Relaxed structures: amorphous In61Mg20Zn19 oxide

A learned potential made each cell by melting and quenching, and DFT then relaxed it at 0 K.

A cell of the glass, with its volume free (In26Mg9O56Zn8), relaxed in r2SCAN+rVV10:
99
Lattice="10.8068 0 0 0 10.8068 0 0 0 10.8068" pbc="T T T"
In 5.024 6.162 0.086
O 8.693 10.01 0.107
O 0.447 7.003 0.155
O 5.622 10.056 0.226
O 6.81 2.064 0.497
O 1.044 1.081 0.611
In 7.927 3.867 0.811
Zn 10.674 4.867 0.792
In 2.523 2.882 0.87
O 4.132 4.351 0.923
O 6.715 7.399 0.88
Zn 5.372 0.837 1.374
O 3.731 7.203 1.452
Mg 2.139 10.424 1.461
O 9.671 3.197 1.865
Mg 10.591 7.561 1.938
In 5.312 8.73 1.905
Mg 10.748 1.639 2.093
O 9.629 5.833 2.125
In 8.442 10.027 2.133
O 6.849 4.729 2.297
O 1.012 9.036 2.442
O 1.839 3.998 2.546
Mg 7.633 6.617 2.53
O 3.728 9.973 2.597
In 3.414 5.412 2.733
O 4.643 1.944 2.785
O 9.013 8.221 2.947
O 6.573 10.315 2.867
O 9.659 0.467 3.229
O 1.612 1.079 3.165
Zn 2.737 8.548 3.48
In 6.034 3.247 3.58
O 6.05 7.625 3.558
In 9.417 4.403 3.712
Zn 1.508 2.919 4.078
O 2.608 6.796 4.066
In 0.5 10.214 4.12
In 3.667 0.764 4.234
O 4.694 4.764 4.325
O 7.952 3.01 4.405
O 7.956 5.941 4.532
In 6.509 9.306 4.781
Mg 9.192 1.496 4.862
In 9.368 7.42 4.935
O 10.6 2.974 5.042
O 10.662 5.724 5.011
O 2.473 9.99 5.128
In 5.985 6.22 5.183
O 2.66 2.281 5.531
O 0.312 8.442 5.481
O 5.165 10.662 5.475
O 5.542 2.506 5.686
O 8.229 8.888 5.823
In 1.594 6.722 5.884
O 10.614 0.309 5.981
O 5.307 7.908 6.23
O 7.875 0.94 6.25
In 4.044 3.707 6.324
Zn 4.027 9.435 6.51
Mg 0.958 1.868 6.589
In 7.336 2.966 6.56
Mg 10.47 4.517 6.557
O 2.982 5.399 6.807
In 1.291 9.677 6.975
Mg 5.995 0.571 7.198
O 5.897 5.274 7.166
In 8.976 10.261 7.216
O 8.711 4.25 7.258
O 2.658 8.134 7.263
O 0.692 3.371 7.739
O 0.456 6.08 7.741
In 4.341 6.812 7.807
O 1.563 0.636 8.093
O 4.358 10.662 8.091
O 3.675 3.236 8.443
O 10.529 9.29 8.441
O 6.526 2.139 8.47
O 7.272 10.166 8.467
In 7.643 5.366 8.58
Zn 3.254 1.324 8.682
In 2.003 4.71 8.698
O 8.329 7.273 8.919
O 9.661 1.289 9.126
In 10.366 7.277 9.125
Zn 10.282 3.131 9.235
O 5.203 7.862 9.417
O 3.206 6.183 9.583
Mg 4.195 9.636 9.72
In 0.445 0.001 9.787
In 7.742 0.903 9.826
In 5.232 3.027 9.933
In 7.124 8.655 9.976
O 9.164 4.519 10.061
O 6.376 4.766 10.101
O 1.109 3.896 10.466
O 2.318 9.503 10.458
O 3.852 1.569 10.693
Zn 2.321 7.562 10.769

A cell of the glass, with its volume free (In26Mg8O55Zn8), relaxed in r2SCAN+rVV10:
97
Lattice="10.7431 0 0 0 10.7431 0 0 0 10.7431" pbc="T T T"
In 8.746 1.291 0.004
Zn 3.22 8.673 0.038
In 6.275 3.518 0.061
O 4.614 10.185 0.343
In 0.645 2.827 0.379
In 6.174 7.029 0.64
In 8.716 5.273 0.735
O 1.461 9.32 0.847
O 7.218 0.119 0.99
In 8.532 9.187 1.061
O 4.993 2.371 1.24
O 8.018 2.955 1.23
O 4.342 7.738 1.293
O 10.29 1.356 1.425
O 2.254 1.391 1.5
O 3.606 5.028 1.53
O 6.698 5.229 1.509
Mg 0.768 7.574 1.63
Mg 0.873 0.054 2.074
O 9.821 6.376 2.139
O 7.014 8.256 2.23
In 3.138 3.175 2.286
In 5.256 9.527 2.32
O 0.926 3.633 2.382
In 6.797 1.64 2.557
O 9.955 9.184 2.66
Mg 3.596 6.672 2.765
Mg 10.197 2.343 3.19
O 1.693 6.951 3.217
Zn 6.348 4.835 3.382
O 5.391 0.426 3.508
In 0.356 5.274 3.559
In 8.65 7.567 3.574
O 8.55 1.346 3.829
O 4.44 8.294 3.845
O 0.587 0.735 4.007
O 4.706 5.658 4.014
O 6.32 3.065 4.1
O 3.317 2.749 4.263
O 9.769 3.891 4.523
O 7.378 6.163 4.543
In 9.559 10.381 4.529
O 7.868 9.091 4.839
O 10.121 6.863 4.972
Zn 1.993 1.52 5.06
Mg 4.924 1.65 5.059
Zn 3.683 9.37 5.137
Zn 1.277 7.315 5.16
In 5.706 7.265 5.245
In 7.931 2.662 5.417
In 3.675 4.562 5.396
O 1.652 5.15 5.397
O 3.418 0.379 5.796
Zn 0.272 3.828 6.164
In 8.719 5.896 6.229
O 6.536 1.234 6.349
O 2.36 8.367 6.254
O 5.324 8.964 6.524
In 7.249 10.033 6.634
O 9.453 10.352 6.65
O 4.442 3.086 6.664
O 4.63 6.115 6.716
O 1.469 2.362 6.846
O 9.466 2.467 6.8
O 7.399 4.173 6.921
O 7.418 7.033 7.435
O 10.143 5.036 7.538
Mg 3.09 7.06 7.512
In 10.65 1 7.632
In 3.227 10.312 7.685
Mg 5.791 2.246 7.889
In 2.968 3.202 8.116
In 6.113 5.391 8.106
O 2.415 5.364 8.371
Zn 5.44 8.304 8.426
In 8.889 3.577 8.52
O 10.368 7.777 8.63
O 1.447 0.027 8.659
O 6.937 9.512 8.742
O 4.393 1.013 8.775
Zn 8.426 8.083 8.826
O 3.446 8.578 8.811
In 0.48 5.956 9.112
O 4.901 3.947 9.209
O 7.067 1.894 9.425
O 10.161 2.098 9.405
O 5.171 6.665 9.569
O 7.603 4.774 9.658
In 0.548 9.244 9.707
Mg 6.152 0.115 9.946
O 2.465 3.086 10.12
O 9.426 10.049 10.147
In 3.379 5.44 10.303
O 10.339 4.56 10.401
In 3.611 1.252 10.738
O 1.689 6.826 10.657
O 8.168 7.372 10.677

A cell of the glass, with its volume free (In26Mg9O56Zn8), relaxed in r2SCAN+rVV10:
99
Lattice="10.8644 0 0 0 10.8644 0 0 0 10.8644" pbc="T T T"
In 9.66 8.726 0.027
In 7.708 2.938 0.148
O 4.407 10.567 0.279
In 5.806 9.01 0.386
O 9.221 10.825 0.47
O 2.419 4.863 0.579
In 0.976 6.346 0.647
Mg 7.241 6.165 0.679
O 9.56 3.118 1.019
O 1.521 10.754 1.045
O 5.484 6.935 1.08
O 2.748 7.503 1.247
In 10.76 1.31 1.371
O 0.043 8.092 1.493
Mg 3.308 0.586 1.606
O 3.637 2.553 1.556
O 7.061 4.434 1.723
Zn 7.895 0.036 1.877
O 6.918 1.739 2.029
Mg 1.748 9.057 2.065
In 5.42 3.332 2.337
O 6.753 9.391 2.266
O 8.576 6.601 2.36
In 2.063 3.912 2.465
In 9.165 4.514 2.496
O 0.355 5.34 2.455
Zn 4.11 6.857 2.533
O 0.905 2.297 3.009
O 9.513 0.545 3.089
Mg 10.419 7.076 3.132
O 3.242 10.199 3.098
O 3.88 4.913 3.209
In 7.136 7.603 3.519
Zn 5.072 9.733 3.598
O 0.766 8.628 3.839
Zn 7.348 1.586 3.942
O 5.084 7.814 3.876
Mg 10.028 9.821 4.11
O 5.934 3.17 4.42
O 9.247 3.767 4.429
O 5.95 0.266 4.637
In 10.388 1.85 4.638
O 8.426 8.844 4.831
O 6.701 5.946 4.898
In 2.309 10.433 4.937
O 10.249 6.48 5.041
Zn 7.561 4.251 5.244
In 4.643 5.13 5.151
O 0.273 10.809 5.397
In 1.384 7.482 5.504
O 8.422 1.323 5.604
O 2.014 5.534 5.817
O 3.001 8.705 5.812
O 3.129 1.162 5.861
In 5.022 1.845 5.886
In 10.834 4.702 5.913
O 0.678 2.832 6.009
Mg 9.268 7.698 6.236
In 7.243 10.36 6.155
Zn 6.383 7.042 6.501
O 4.357 3.7 6.757
O 4.58 6.407 6.855
O 0.121 8.203 7.038
O 5.985 8.913 6.974
O 7.339 3.936 7.1
Mg 2.152 2.13 7.222
O 6.198 1.09 7.447
Zn 7.984 2.136 7.369
In 10.708 10.28 7.419
O 8.01 7.118 7.568
In 2.974 5.212 7.71
In 3.975 8.453 7.678
O 8.641 10.022 7.721
O 10.096 4.593 7.884
O 0.69 1.121 8.15
O 1.859 3.682 8.483
O 2.418 9.576 8.457
In 5.963 4.088 8.563
Mg 7.098 8.577 8.691
Mg 1.037 8.076 8.798
O 2.557 6.892 8.881
In 10.78 2.916 8.963
In 8.972 5.947 8.952
O 3.368 1.496 9.059
O 8.795 2.1 9.161
In 5.252 0.699 9.424
O 5.178 8.008 9.417
Zn 8.58 0.184 9.475
O 4.293 4.786 9.488
O 0.011 9.652 9.495
In 1.782 0.15 9.8
O 6.827 10.252 9.813
O 10.638 6.834 9.891
O 7.505 4.906 9.958
O 5.918 2.574 10.065
In 2.986 3.191 10.275
O 7.908 7.74 10.416
In 3.947 6.619 10.468
O 1.028 2.212 10.65

A cell of the glass, with its volume free (In26Mg8O55Zn8), relaxed in r2SCAN+rVV10:
97
Lattice="10.8189 0 0 0 10.8189 0 0 0 10.8189" pbc="T T T"
O 6.463 2.533 0.228
In 1.119 7.178 0.22
O 5.929 7.805 0.171
O 9.306 2.747 0.319
In 10.807 4.171 0.273
O 7.398 5.27 0.356
O 4.077 1.168 0.634
O 4.536 5.371 0.868
Mg 9.027 6.556 0.96
In 7.562 9.148 1.047
In 3.145 10.153 0.988
O 1.564 2.925 1.246
O 2.808 8.049 1.323
O 9.306 10.331 1.286
O 1.329 5.44 1.407
O 1.148 10.715 1.486
Mg 5.861 1.126 1.562
Mg 6.198 6.239 1.594
In 7.987 3.63 1.856
O 10.613 7.599 1.884
In 3.04 4.639 2.136
O 9.6 4.951 2.064
O 7.653 7.418 2.269
Zn 0.628 1.666 2.376
O 6.649 10.364 2.587
In 10.755 9.463 2.681
O 9.595 2.209 3.049
O 6.733 2.262 2.974
O 3.711 10.123 3.023
O 6.595 4.959 3.116
In 0.215 5.939 3.268
In 8.157 0.739 3.542
In 2.908 8.168 3.504
O 3.675 3.558 3.764
O 2.364 6.158 3.768
Zn 5.605 3.539 4.08
O 1.269 1.365 4.182
In 7.454 6.51 4.211
O 9.692 10.295 4.224
Zn 3.059 0.801 4.297
In 5.68 9.672 4.333
O 1.162 8.924 4.471
O 9.579 6.802 4.638
O 4.657 7.844 4.567
In 10.279 2.849 4.886
O 0.638 4.504 4.924
Mg 2.589 4.637 5.033
O 7.328 8.479 5.071
Mg 9.252 8.662 5.163
O 4.58 0.346 5.284
Mg 0.511 10.777 5.421
O 7.391 0.456 5.488
O 8.837 4.139 5.773
O 6.31 6.03 5.994
O 5.526 3.288 6.119
Zn 10.008 5.614 6.195
O 10.182 1.42 6.371
Mg 1.098 8.131 6.355
In 4.387 7 6.513
In 5.824 1.284 6.618
O 3.183 5.208 6.823
O 10.197 9.189 6.808
O 1.826 0.431 6.851
Zn 7.138 7.768 6.896
In 7.241 4.299 6.993
O 2.898 8.391 6.989
In 8.697 0.109 7.155
O 0.447 6.526 7.29
Zn 4.461 4.072 7.693
O 8.406 6.449 7.74
O 7.412 1.989 7.948
O 7.473 9.442 7.889
In 0.614 1.662 8.046
O 4.85 0.322 8.237
Mg 1.675 5.319 8.23
In 2.894 10.11 8.171
O 5.481 7.543 8.313
In 9.938 7.64 8.638
O 6.101 4.792 8.666
O 9.724 0.673 9.021
O 1.097 3.47 9.036
In 5.877 9.47 9.199
O 4.152 3.1 9.326
In 7.125 6.51 9.479
O 1.704 0.61 9.625
O 2.471 6.283 9.656
O 0.602 8.742 9.679
Zn 5.197 1.456 9.786
In 8.061 1.671 9.927
O 3.805 9.335 9.929
O 10.33 6.001 10.179
O 8.511 7.957 10.288
In 2.558 2.363 10.379
In 4.04 7.22 10.425
Zn 5.61 4.173 10.493
In 10.733 10.476 10.543
O 6.749 10.794 10.609

A cell of the glass, with its volume free (In26Mg9O56Zn8), relaxed in r2SCAN+rVV10:
99
Lattice="10.8591 0 0 0 10.8591 0 0 0 10.8591" pbc="T T T"
O 10.158 1.129 0.058
O 7.112 1.572 0.094
Mg 5.208 8.658 0.12
O 9.3 3.886 0.355
Zn 3.161 4.036 0.367
In 0.351 10.208 0.662
In 2.367 7.158 0.821
O 9.52 8.804 0.937
In 3.746 0.94 0.959
O 6.455 5.597 1.046
O 0.551 5.906 0.995
O 4.583 2.852 1.053
Mg 0.231 3.915 1.292
In 8.699 1.996 1.403
O 3.927 8.295 1.421
Zn 8.147 4.857 1.538
O 1.214 8.592 1.835
Mg 7.872 9.449 1.811
O 3.547 5.616 1.895
In 10.35 7.294 2.197
O 1.8 3.296 2.346
In 5.44 4.276 2.423
O 0.71 0.237 2.674
O 7.247 3.196 2.725
O 8.311 0.351 2.782
Mg 4.789 7.248 2.781
O 6.434 8.558 2.815
O 3.836 0.176 2.872
O 9.992 3.092 2.892
O 8.663 6.062 2.914
Mg 2.288 9.645 3.164
In 2.205 4.993 3.402
O 9.333 8.569 3.724
In 0.874 2.101 3.801
O 0.395 6.14 3.827
In 10.004 10.462 3.904
Zn 7.311 1.713 3.998
O 4.186 3.703 3.984
O 5.84 6.034 4.013
In 5.296 9.816 4.032
Zn 4.096 1.785 4.225
O 3.721 8.454 4.164
In 9.563 4.758 4.323
In 7.53 7.438 4.339
O 5.713 0.805 4.853
O 1.14 9.242 4.9
O 2.434 1.405 5.032
Zn 10.733 7.664 5.136
O 2.668 5.757 5.236
O 0.269 3.637 5.343
O 10.592 0.86 5.417
In 4.657 5.185 5.518
O 9.065 6.719 5.637
O 6.588 8.924 5.684
O 8.017 1.595 5.832
In 2.733 7.895 5.908
O 8.573 4.201 6.198
In 1.488 0.053 6.271
Mg 9.81 2.425 6.364
In 1.088 5.013 6.64
In 6.841 0.011 6.659
O 5.042 3.648 6.797
O 4.447 6.909 6.849
O 0.912 7.12 6.802
In 6.998 3.155 6.993
O 2.361 9.383 7.541
In 8.978 5.992 7.574
Mg 5.84 8.136 7.597
Zn 3.505 2.824 7.751
O 2.052 1.32 7.855
O 2.579 4.489 7.877
O 5.324 10.028 7.931
O 6.559 1.581 8.231
O 10.483 4.668 8.232
O 10.055 2.056 8.309
O 8.164 10.112 8.349
O 7.421 7.106 8.424
Mg 0.856 8.2 8.511
In 3.613 6.102 8.651
In 3.49 10.753 8.808
Zn 9.611 0.351 8.989
O 7.341 4.191 8.971
O 10.089 7.048 9.12
Zn 9.182 3.494 9.32
O 4.009 1.927 9.396
O 10.778 9.696 9.414
O 4.999 7.475 9.468
In 1.011 1.957 9.588
O 1.976 6.939 9.63
In 8.823 8.515 9.73
In 6.598 10.844 9.659
Mg 0.451 5.578 9.837
O 4.616 4.698 9.884
In 6.392 5.939 9.875
In 5.781 2.872 9.962
O 1.378 3.774 10.483
O 4.709 10.47 10.56
O 2.057 0.395 10.674
O 7.106 9.139 10.841

A cell of the glass, with its volume free (In26Mg8O56Zn9), relaxed in r2SCAN+rVV10:
99
Lattice="10.9222 0 0 0 10.9222 0 0 0 10.9222" pbc="T T T"
In 5.133 5.437 0.073
Zn 4.002 9.358 0.214
O 4.633 2.337 0.312
In 1.884 7.242 0.275
O 7.078 5.904 0.525
O 7.496 3.081 0.737
Zn 6.75 10.331 1.031
O 10.802 7.585 1.123
In 8.809 1.463 1.215
Zn 8.599 4.634 1.256
In 2.496 3.999 1.394
In 0.796 0.866 1.497
O 3.25 8.133 1.481
O 9.989 10.713 1.537
Mg 3.593 0.926 1.624
O 7.667 8.714 1.634
O 4.907 10.374 1.642
O 4.504 4.627 1.88
O 1.67 5.745 1.86
Zn 9.671 8.943 1.874
In 5.918 2.719 2.047
O 10.382 2.484 2.14
O 7.158 0.895 2.419
O 2.189 2.282 2.358
O 9.442 5.073 2.888
O 2.132 10.727 2.878
In 0.134 6.502 3.03
O 4.584 1.663 3.306
In 3.001 8.86 3.397
Mg 7.738 7.949 3.468
In 5.037 5.502 3.743
O 9.655 7.933 3.7
In 5.76 10.781 3.677
O 6.407 3.815 3.762
In 10.712 3.414 3.907
Zn 2.5 1.235 4.16
Zn 7.969 4.955 4.252
O 6.797 6.494 4.31
O 1.448 7.76 4.312
O 4.049 7.182 4.404
O 6.991 9.267 4.681
O 0.75 5.173 4.844
O 4.23 9.863 4.785
O 9.871 10.556 4.957
In 5.164 2.655 5.134
O 0.886 2.093 5.162
O 9.209 3.857 5.284
O 3.91 4.548 5.346
In 10.862 8.807 5.265
Mg 2.504 6.256 5.352
O 6.246 0.819 5.6
In 5.47 8.15 5.69
O 3.445 1.624 5.861
In 8.049 10.715 5.902
Zn 0.142 0.591 6.244
In 10.332 5.44 6.516
Mg 4.483 0.136 6.577
In 2.033 2.953 6.713
O 6.253 3.378 6.71
O 10.366 7.519 6.901
O 1.09 9.854 6.924
O 9.339 1.236 7.045
In 8.248 3.054 6.951
In 4.972 4.832 7.341
O 2.571 6.715 7.298
O 5.572 6.764 7.325
O 4.942 9.378 7.392
O 8.55 5.11 7.472
O 0.581 4.211 7.781
O 7.841 9.911 7.843
Mg 1.15 7.964 7.972
O 3.359 3.792 8.119
Zn 9.124 8.454 8.187
O 1.522 1.575 8.32
In 4.13 7.786 8.525
O 4.935 1.003 8.672
Mg 2.132 5.28 8.816
Mg 6.098 10.159 8.844
In 9.051 0.473 9.045
O 8.228 2.688 9.011
In 1.311 10.576 9.12
O 10.346 9.709 9.233
O 5.909 4.395 9.344
In 7.882 5.192 9.378
O 0.831 6.66 9.474
O 2.551 8.894 9.538
In 3.233 2.101 9.556
In 10.841 3.308 9.614
O 8.467 7.286 9.564
In 6.318 2.256 9.782
O 3.553 6.24 10.017
O 5.542 8.665 10.081
O 7.302 0.334 10.322
O 10.329 1.506 10.446
O 1.889 3.703 10.357
Mg 10.118 6.743 10.443
O 9.664 4.818 10.52
O 2.353 0.52 10.895
Zn 7.15 7.834 10.903
